Relaxed crystal structures

Sr2OBr2 (Ibam), relaxed in r2SCAN:
{"group": "Ibam", "cell": {"a": 7.161, "b": 12.12, "c": 6.343}, "sites": [["Sr", "8j", 0.186, 0.0936, 0], ["Br", "8j", 0.1383, 0.3511, 0], ["O", "4a", 0, 0, 0.25]]}

SrGeO3 (C2/c), relaxed in r2SCAN:
{"group": "C2/c", "cell": {"a": 12.562, "b": 7.272, "c": 11.265, "beta": 111.34}, "sites": [["Sr", "8f", 0.0858, 0.2438, 0.4993], ["Sr", "4c", 0.25, 0.25, 0], ["Ge", "8f", 0.1295, 0.4525, 0.2464], ["Ge", "4e", 0, 0.8433, 0.25], ["O", "8f", 0.1252, 0.4067, 0.0951], ["O", "8f", 0.2277, 0.4038, 0.3944], ["O", "8f", 0.116, 0.6989, 0.2486], ["O", "4e", 0, 0.3505, 0.25], ["O", "8f", 0.0505, 0.9389, 0.399]]}

Sr2MgTeO6 (I4/m), relaxed in PBE0:
{"group": "I4/m", "cell": {"a": 5.576, "c": 7.982}, "sites": [["Sr", "4d", 0, 0.5, 0.25], ["Mg", "2a", 0, 0, 0], ["Te", "2b", 0, 0, 0.5], ["O", "4e", 0, 0, 0.2604], ["O", "8h", 0.2254, 0.2952, 0]]}

Sr2MgTeO6 (R-3), relaxed in r2SCAN:
{"group": "R-3", "cell": {"a": 5.617, "c": 13.663}, "sites": [["Sr", "6c", 0, 0, 0.2501], ["Mg", "3a", 0, 0, 0], ["Te", "3b", 0, 0, 0.5], ["O", "18f", 0.1355, 0.3467, 0.086]]}

Sr2MgTeO6 (R-3m), relaxed in r2SCAN:
{"group": "R-3m", "cell": {"a": 5.653, "c": 28.148}, "sites": [["Sr", "6c", 0, 0, 0.1281], ["Sr", "6c", 0, 0, 0.2788], ["Mg", "6c", 0, 0, 0.404], ["Te", "3a", 0, 0, 0], ["Te", "3b", 0, 0, 0.5], ["O", "18h", 0.1579, 0.8421, 0.4594], ["O", "18h", 0.1765, 0.8235, 0.6268]]}
